Relaxed structures: P4/mbm Ta3B2(110) on P3121 GaPO4(0001)

3 cells of Ta3B2(110) on 4 of GaPO4(0001), with [1-10] along [10-10]; the film is strained by −1.6% and −3.9% in the plane and +1.4% along its normal. The learned potential PET-MAD placed the film on the substrate, for up to three pairs of terminations. DFT then relaxed up to 6 Å on each side of the interface, with the rest of the substrate held and the rest of the film rigid, and the same atoms of each slab alone.

The strained slab of P4/mbm Ta3B2(110) alone (36 B and 54 Ta atoms), relaxed in r2SCAN+rVV10:
90
Lattice="-7.2635 4.1936 0 -4.8423 -8.3872 0 0 0 25.6" pbc="T T F"
B -11.043 -3.079 6.583
B -9.429 -0.283 6.583
B -7.814 2.513 6.584
Ta -4.256 -5.133 7.302
Ta -8.952 -2.422 7.303
Ta -2.642 -2.338 7.302
Ta -7.338 0.373 7.303
Ta -1.028 0.458 7.302
Ta -5.724 3.169 7.303
B -6.636 -5.623 7.479
B -8.186 -4.729 7.479
B -5.022 -2.828 7.479
B -6.572 -1.933 7.479
B -3.408 -0.032 7.479
B -4.958 0.863 7.479
B -11.043 -3.079 8.381
B -9.429 -0.283 8.381
B -7.815 2.513 8.381
Ta -6.604 -3.778 8.844
Ta -4.99 -0.982 8.844
Ta -3.376 1.813 8.844
Ta -5.588 -6.228 9.565
Ta -9.234 -4.123 9.565
Ta -3.974 -3.433 9.565
Ta -7.62 -1.328 9.565
Ta -2.36 -0.637 9.565
Ta -6.006 1.468 9.565
Ta -10.236 -1.681 10.2
Ta -8.622 1.114 10.2
Ta -7.007 3.91 10.2
B -7.411 -5.176 10.836
B -5.797 -2.38 10.836
B -4.183 0.416 10.836
B -4.57 -6.816 11.789
Ta -5.315 -4.522 11.784
B -2.956 -4.02 11.789
B -10.252 -3.536 11.789
Ta -7.893 -3.034 11.784
Ta -3.701 -1.726 11.784
B -1.342 -1.224 11.789
B -8.638 -0.74 11.789
Ta -6.279 -0.238 11.784
Ta -2.087 1.069 11.784
B -7.024 2.056 11.789
Ta -4.665 2.558 11.784
B -7.41 -5.176 12.761
B -5.796 -2.38 12.761
B -4.182 0.415 12.761
Ta -10.236 -1.681 13.369
Ta -8.622 1.115 13.369
Ta -7.008 3.911 13.369
Ta -5.595 -6.224 14.011
Ta -9.227 -4.128 14.011
Ta -3.981 -3.428 14.011
Ta -7.613 -1.332 14.011
Ta -2.366 -0.633 14.011
Ta -5.999 1.464 14.011
Ta -6.604 -3.778 14.611
Ta -4.99 -0.982 14.611
Ta -3.376 1.814 14.611
B -11.043 -3.081 15.257
B -9.429 -0.285 15.257
B -7.815 2.511 15.257
B -6.615 -5.636 16.218
Ta -4.266 -5.128 16.211
B -8.208 -4.718 16.217
B -5.001 -2.841 16.218
Ta -8.942 -2.429 16.212
Ta -2.652 -2.332 16.211
B -6.594 -1.922 16.217
B -3.387 -0.045 16.218
Ta -7.328 0.366 16.212
Ta -1.037 0.463 16.211
B -4.98 0.874 16.217
Ta -5.714 3.162 16.212
B -11.043 -3.08 17.19
B -9.429 -0.284 17.19
B -7.814 2.512 17.19
Ta -6.604 -3.778 17.666
Ta -4.989 -0.982 17.666
Ta -3.375 1.813 17.666
Ta -5.618 -6.211 18.53
Ta -9.205 -4.141 18.529
Ta -4.004 -3.416 18.53
Ta -7.591 -1.345 18.529
Ta -2.39 -0.62 18.53
Ta -5.977 1.45 18.529
Ta -10.237 -1.679 18.917
Ta -8.623 1.117 18.917
Ta -7.008 3.912 18.917
